Relaxed point defects in V2MoO8 (Cmm2)

Each is one defect in a periodic cell, named by the atoms that it adds and removes. Nearby atoms may have rearranged, and its site needn't be the most stable one. Unless it was free, the lattice is the bulk crystal's, which may come from another functional.

One V vacancy (Mo9O72V17, net moment 1 μB), relaxed in r2SCAN+rVV10:
98
Lattice="10.9223 0 0 -16.3834 9.5722 0 0 0 12.1864" pbc="T T T"
V -9.027 6.089 0.049
Mo 7.132 0.056 0.108
V -1.61 5.871 0.053
Mo -5.598 9.345 0.071
Mo -13.015 9.538 0.118
O -5.438 3.986 0.284
O 1.855 4.007 0.331
O -3.695 5.666 0.276
O -11.004 9.403 0.337
O 9.214 0.469 0.43
O 7.16 1.893 0.438
O -1.883 4.103 0.368
O -7.272 5.492 0.381
O 0.079 6.023 0.449
O -5.67 7.63 0.443
O -13.045 7.777 0.361
O -8.729 7.822 0.402
O 1.558 0.414 0.516
O 3.765 1.842 0.467
O 7.241 0.007 2.409
O -1.834 6.02 2.446
O -13.007 9.536 2.446
O 0.041 3.49 2.464
O -3.646 3.592 2.478
O 3.685 3.573 2.488
O -9.02 5.99 2.455
O -5.417 6.022 2.523
O -5.627 9.476 2.496
V 0.035 3.57 4.025
V -9.059 5.974 4.041
V -1.787 5.974 4.032
Mo 7.118 0 4.11
V -3.611 3.589 4.06
V 3.676 3.579 4.071
V -5.424 5.981 4.105
Mo -12.957 9.553 4.151
Mo -5.657 9.554 4.194
O 0.031 5.551 4.343
O 0.028 1.818 4.433
O -5.428 3.988 4.425
O -1.788 3.988 4.37
O 1.858 3.989 4.388
O -7.251 5.557 4.421
O -3.595 5.554 4.423
O -9.1 7.694 4.434
O -11.002 9.561 4.405
O 3.647 1.835 4.452
O 7.312 1.848 4.452
O -12.708 7.686 4.459
O -5.433 7.684 4.555
O -7.379 9.528 4.64
O -14.65 9.529 4.658
O 0.033 3.477 6.492
O 3.694 3.561 6.534
O -9.071 5.992 6.537
O -12.71 9.508 6.515
O -0.158 0.094 6.558
O -3.58 3.572 6.564
O -5.397 5.937 6.564
O -1.762 5.995 6.585
O -9.391 9.543 6.552
V -3.588 3.571 8.148
V 0.049 3.558 8.069
V 3.694 3.563 8.119
V -9.049 5.961 8.12
V -5.408 5.962 8.147
V -1.766 5.961 8.167
Mo -12.868 9.539 8.208
Mo -9.309 9.549 8.25
Mo 10.74 0.009 8.251
O 3.703 1.838 8.488
O 7.3 1.847 8.514
O -5.416 3.982 8.481
O -1.751 3.969 8.483
O 1.859 3.965 8.452
O -7.246 5.547 8.458
O 0.062 5.507 8.476
O -3.585 5.556 8.501
O -9.073 7.685 8.536
O -5.441 7.711 8.47
O -14.607 9.567 8.49
O 9.007 0.001 8.611
O -12.689 7.683 8.582
O 0.037 1.891 8.664
O -10.994 9.55 8.821
O -5.49 5.971 10.542
O -5.494 9.415 10.546
O 3.347 0.05 10.61
O 7.275 0.056 10.602
O 3.621 3.486 10.593
O -3.548 3.566 10.593
O -1.628 5.922 10.648
O -9.082 6.026 10.652
O 0.9 3.315 11.319
O 0.053 2.593 11.781
V -5.413 5.837 12.127
V 3.685 3.525 12.181
V -3.554 3.621 12.182

One interstitial Ag atom (AgMo6O48V12, net moment 0.3 μB), relaxed in r2SCAN+rVV10 with the lattice free:
67
Lattice="-3.6684 0.0102 -8.1879 9.174 9.5287 20.4583 7.2897 0.0137 -8.1699" pbc="T T T"
O 3.569 0.096 -13.889
Mo 3.549 0.069 -12.196
Mo 3.523 0.019 -8.042
Mo 7.16 0.046 -8.034
O 3.645 1.877 -7.794
O 7.277 1.9 -7.802
O -1.904 0.01 -7.719
O 1.752 0.018 -7.747
O -0.038 0.031 -5.744
O 3.532 0.039 -5.688
O 7.302 3.596 -5.652
Mo -0.062 0.042 -4.052
V 3.652 3.591 -4.108
V 7.303 3.627 -4.068
Mo 3.561 0.008 -3.99
O -0.038 1.882 -3.712
O 3.621 1.88 -3.678
O 5.469 3.986 -3.727
O 9.128 3.997 -3.724
O 7.292 1.887 -3.645
O 9.104 5.948 -1.657
O 3.668 3.57 -1.588
O 7.297 3.576 -1.576
V 9.106 5.958 -0.071
V 0.006 3.621 -0.046
V 3.661 3.583 -0.005
V 7.304 3.602 0.006
O 1.82 4 0.312
O 9.138 4.005 0.334
O 7.307 5.573 0.331
O 10.957 5.587 0.292
O 3.639 1.868 0.394
O 5.482 3.983 0.358
Ag 10.946 7.53 2.116
O 3.634 3.583 2.483
O 7.345 3.555 2.495
O 5.496 5.979 2.494
O 9.192 6.048 2.586
V 3.657 3.608 4.067
V 5.498 5.957 4.078
V 9.129 5.964 4.194
V 12.807 5.982 4.198
O 5.485 3.975 4.402
O 3.667 5.568 4.428
O 7.313 5.557 4.434
O 10.962 5.558 4.508
O 9.126 7.673 4.6
O 12.796 7.688 4.593
O 5.539 5.954 6.513
O 3.673 3.571 6.561
O 9.135 5.938 6.587
V 5.529 5.943 8.096
V 9.142 5.949 8.175
O 7.317 5.56 8.519
O 5.453 7.644 8.536
O 12.806 7.65 8.545
O 9.13 7.658 8.564
O 14.589 9.512 8.643
O 10.935 9.526 8.657
O 9.06 9.534 10.637
O 12.823 9.443 10.709
O 5.447 6.038 10.762
Mo 9.03 9.533 12.335
O 9.157 7.67 12.665
O 14.581 9.526 12.858
O 10.925 9.508 16.873
O 8.993 9.453 18.885

One interstitial H atom (HMo9O72V18, charge +1), loosely relaxed in r2SCAN+rVV10:
100
Lattice="-10.9223 0 0 -5.4611 -9.5722 0 0 0 12.1864" pbc="T T T"
V -12.817 -6.022 0.045
V -9.168 -6.023 0.044
V -7.433 -3.583 0.023
V -3.584 -3.591 0.025
V -5.533 -6.036 0.062
Mo -10.746 -0.042 0.079
Mo -7.106 -0.017 0.091
Mo -3.456 -0.012 0.094
O -10.983 -5.575 0.333
O -12.771 -3.99 0.342
O -9.179 -3.99 0.342
O -12.76 -7.73 0.438
O -9.156 -7.729 0.441
O -5.493 -7.721 0.421
O -7.336 -5.543 0.376
O -3.709 -5.543 0.376
O -10.977 -1.878 0.363
O -7.385 -1.866 0.412
O -3.625 -1.868 0.414
O -14.493 -9.556 0.491
O -7.193 -9.544 0.497
O -5.516 -3.911 0.516
O -5.383 -0.05 0.485
H -5.524 -3.881 1.511
O -12.818 -5.977 2.441
O -9.156 -5.977 2.443
O -5.524 -5.926 2.442
O -10.783 -0.058 2.443
O -7.257 -3.558 2.481
O -3.75 -3.564 2.478
O -10.964 -3.541 2.46
O -7.142 -0.019 2.451
O -3.503 -0.014 2.453
Mo -12.567 -9.556 4.147
Mo -8.925 -9.554 4.148
V -12.821 -5.969 4.051
V -9.169 -5.969 4.053
V -5.534 -5.985 4.063
V -10.952 -3.589 4.067
V -7.304 -3.572 4.104
V -3.678 -3.574 4.1
Mo -10.747 -0.022 4.138
O -12.749 -7.699 4.438
O -9.137 -7.699 4.442
O -5.484 -7.705 4.392
O -10.977 -5.557 4.376
O -7.335 -5.571 4.396
O -3.695 -5.574 4.396
O -12.796 -3.992 4.382
O -9.142 -3.989 4.384
O -5.507 -3.996 4.449
O -14.485 -9.553 4.543
O -7.201 -9.547 4.547
O -10.963 -1.858 4.49
O -7.327 -1.852 4.478
O -3.663 -1.853 4.472
O -5.381 -0.004 4.545
O -12.599 -9.558 6.506
O -8.971 -9.559 6.504
O -16.246 -9.531 6.502
O -12.788 -6.01 6.523
O -9.182 -6.01 6.525
O -5.525 -6.041 6.494
O -10.965 -3.6 6.524
O -7.349 -3.585 6.488
O -3.66 -3.583 6.489
V -12.81 -5.992 8.129
V -9.175 -5.991 8.131
V -5.531 -5.993 8.101
V -10.956 -3.595 8.131
V -7.319 -3.597 8.096
V -3.671 -3.596 8.097
Mo -16.21 -9.565 8.195
Mo -7.107 -0.003 8.2
Mo -3.468 -0.001 8.198
O -7.333 -5.574 8.449
O -3.699 -5.575 8.447
O -5.508 -4.005 8.425
O -12.761 -7.719 8.539
O -9.13 -7.72 8.538
O -10.977 -5.577 8.483
O -12.794 -4.01 8.472
O -9.144 -4.009 8.472
O -10.957 -1.857 8.501
O -7.323 -1.872 8.507
O -3.669 -1.873 8.509
O -5.486 -7.706 8.553
O -9.024 -0.001 8.602
O -5.383 -0.017 8.616
O -1.744 -0.001 8.602
O -12.845 -6.029 10.626
O -9.133 -6.03 10.625
O -5.524 -5.959 10.645
O -10.97 -3.598 10.556
O -7.282 -3.597 10.616
O -3.738 -3.597 10.618
O -10.78 -0.002 10.577
O -7.146 -0.009 10.589
O -3.493 -0.006 10.592
V -10.968 -3.611 12.16

One interstitial H atom (HMo4O32V8, net moment 0.9 μB), relaxed in r2SCAN+rVV10 with the lattice free:
45
Lattice="0.0005 -0.019 8.0532 7.3224 0.0284 -12.081 -16.4749 9.5256 36.2205" pbc="T T T"
O 3.682 0.029 -5.652
Mo 3.686 0.052 -3.957
O 3.745 1.928 -3.661
O 3.675 0.076 -1.636
Mo 0.021 0.036 0.072
Mo 3.682 0.086 0.065
O 3.677 1.941 0.373
O 1.867 0.024 0.456
O 0.01 0.027 2.401
V -0.121 3.612 4.013
Mo 0.024 0.023 4.099
O 1.833 0.059 4.443
O -0.085 1.902 4.412
O 0.032 0.009 6.427
O 0.075 3.619 6.445
V 0.047 3.621 8.044
O 0.044 1.905 8.416
O -1.776 3.983 8.363
O -3.714 3.616 10.477
O 0.021 3.596 10.488
V -3.694 3.645 12.075
O -1.86 4 12.389
O -3.649 5.613 12.4
O -3.658 3.603 14.502
V -3.524 3.594 16.081
V -5.482 6.033 16.109
O -3.654 5.541 16.437
O -5.483 3.89 16.553
H -5.483 3.847 17.53
O -5.487 5.987 18.534
V -5.489 6.013 20.133
O -5.476 3.998 20.487
O -7.311 5.578 20.465
O -5.477 5.911 22.576
O -9.137 5.981 22.557
V -9.137 5.995 24.146
O -7.302 5.518 24.486
O -9.095 7.685 24.526
O -9.14 5.96 26.594
V -9.135 5.977 28.182
O -12.818 7.676 28.501
O -9.144 7.68 28.545
O -10.992 9.532 28.613
O -12.822 7.674 32.602
O -10.943 9.533 32.615

One Mo vacancy (Mo8O72V18), relaxed in r2SCAN+rVV10:
98
Lattice="10.9223 0 0 -16.3834 9.5722 0 0 0 12.1864" pbc="T T T"
Mo 7.647 0.03 0.035
Mo 3.723 0.066 0.017
O 5.427 0.061 0.199
O -0.086 2.21 0.228
O -5.601 7.543 0.229
O 9.291 0.082 0.338
O -5.582 3.791 0.293
O -1.854 4.109 0.298
O 1.626 4.101 0.323
O -7.404 5.491 0.264
O -3.742 5.528 0.285
O -0.131 5.792 0.336
O 7.332 1.905 0.435
O -9.05 7.732 0.378
O -13.062 7.823 0.406
O 3.283 1.822 0.461
V -0.102 3.697 0.735
O -14.951 9.482 0.731
O 1.26 0.209 1.944
O 7.267 0.019 2.347
O -5.312 9.404 2.442
O 3.787 0.008 2.466
O -3.671 3.622 2.527
O -0.084 3.616 2.533
O 3.525 3.596 2.52
O -9.204 5.993 2.538
O -1.883 6.016 2.543
O -5.53 6.022 2.554
Mo 7.466 0.023 4.034
V -3.697 3.597 4.107
V 3.563 3.599 4.103
V -5.531 5.943 4.125
V -9.185 6.017 4.117
V -1.88 6.014 4.126
Mo 3.828 0.016 4.17
O 9.234 0.074 4.184
V -0.063 3.56 4.248
O 0.003 1.892 4.442
O -5.526 3.998 4.41
O -1.85 4.001 4.449
O 1.726 4.012 4.444
O -7.348 5.577 4.443
O -9.068 7.764 4.441
O 5.554 0.002 4.514
O 3.592 1.878 4.475
O 7.253 1.864 4.452
O -3.701 5.571 4.455
O -0.064 5.63 4.478
O -12.84 7.748 4.483
O -5.487 7.713 4.59
O 1.878 0.05 4.676
Mo -16.253 9.507 4.892
O -0.072 3.53 6.422
O 3.934 0.023 6.486
O 7.529 0.024 6.497
O -3.708 3.628 6.507
O 3.576 3.626 6.501
O -9.16 6.042 6.518
O -1.902 6.034 6.523
O -0.144 0.097 6.551
O -5.529 6.071 6.649
V -0.068 3.62 8.032
V -3.725 3.625 8.098
V 3.583 3.624 8.091
V -9.16 6.024 8.11
V -1.898 6.022 8.113
Mo 3.85 0.036 8.187
Mo 7.503 0.039 8.209
V -5.526 6.061 8.249
O 1.874 0.104 8.254
O -5.525 4.01 8.436
O -1.858 4.03 8.435
O 1.734 4.027 8.418
O -0.067 5.576 8.433
O 3.622 1.908 8.468
O 7.241 1.905 8.455
O -7.37 5.587 8.469
O -3.68 5.588 8.475
O -9.124 7.748 8.486
O -12.797 7.754 8.493
O 9.214 0.084 8.633
O -5.46 7.791 8.607
O 5.555 0.036 8.665
O -0.027 2.015 8.676
Mo 0.238 0.076 8.938
O -5.565 5.906 10.409
O 3.486 0.072 10.504
O 7.485 0.055 10.509
O -9.236 6.045 10.524
O 0.495 0.084 10.579
O -3.681 3.536 10.559
O 3.494 3.504 10.593
O -1.911 6.102 10.56
V -5.57 6.001 12.046
V -3.727 3.571 12.141
V -9.221 6.05 12.111
V -1.949 6.07 12.142
V 3.569 3.585 12.171
